Computed properties of BaAg2Br8 (I422)

BaAg2Br8 was modelled from BaAg2F8 (I422; itself a constructed crystal) by replacing F by Br.

Method
The geometry is from PBEsol (our DFT code, 420 eV cutoff) under symmetry constraints. Single-point runs followed with the hybrid HSE06 (VASP). Values from the machine-learned potential SevenNet-l3i5 follow a separate relaxation.

Computing times, on virtual CPUs of a shared AMD EPYC server
Method | k-points | One run
PBEsol (our DFT code) | 6×6×6 | 79 s on 1 CPU
r2SCAN (our DFT code) | 6×6×6 | 82 s on 1 CPU
N12-SX (VASP) | 3×3×3 | not given
HSE06 (VASP) | 2×2×2 | not given
SevenNet-l3i5 | n/a | under 1 s on 1 CPU
One run is the wall time to compute the 11-atom cell from scratch, at fixed geometry with those k-points, plus any analysis of its bands, orbitals and charges, which differs between methods. Semilocal runs correct the energies, forces and stresses of HSE06 (VASP) for a coarse k-mesh, and a single run's time leaves them out.

The cell's proportions changed by 33% as it relaxed. The formation energy's elemental references include the Br2 molecule. The HSE06 k-mesh is coarse, which can put its gap about 0.1 eV off. A review of the runs doubts the band gap from HSE06 (VASP), as the run may have ended in a false, metastable or unconverged electronic or spin state. A review of the runs doubts the band gap from r2SCAN (our DFT code), as this method may have relaxed the cell to another structure than the given one.

Structure
The crystal is tetragonal (I422). Its primitive cell in POSCAR format:
BaAg2Br8
1.0
-3.8028 3.8028 5.9284
3.8028 -3.8028 5.9284
3.8028 3.8028 -5.9284
Br Ag Ba
8 2 1
Direct
0.2223 0.0773 0.5258
0.0773 0.5515 0.855
0.5515 0.6965 0.4742
0.6965 0.2223 0.145
0.7777 0.3035 0.855
0.9227 0.7777 0.4742
0.4485 0.9227 0.145
0.3035 0.4485 0.5258
0.75 0.25 0.5
0.25 0.75 0.5
0 0 0

Ba has 8 Br at 3.23 Å; Ag has 4 Br at 2.51 Å.

Properties
Property | PBEsol | HSE06 | SevenNet-l3i5
Band gap (eV) | 0.00 | 0.17 | n/a
Formation energy (eV/atom) | −0.816 | n/a | −0.746
Volume per atom (Å³) | 31.17 | n/a | 35.76
Highest TO phonon at Γ (cm⁻¹) | 217 | n/a | 209

It has no band gap in PBEsol. The hybrid HSE06 in our DFT code has no result, as its electronic state failed the program's own checks.

Stability
At 0 K, PBEsol finds almost no stiffness against one strain, though r2SCAN in our DFT code finds no imaginary vibration at the zone centre.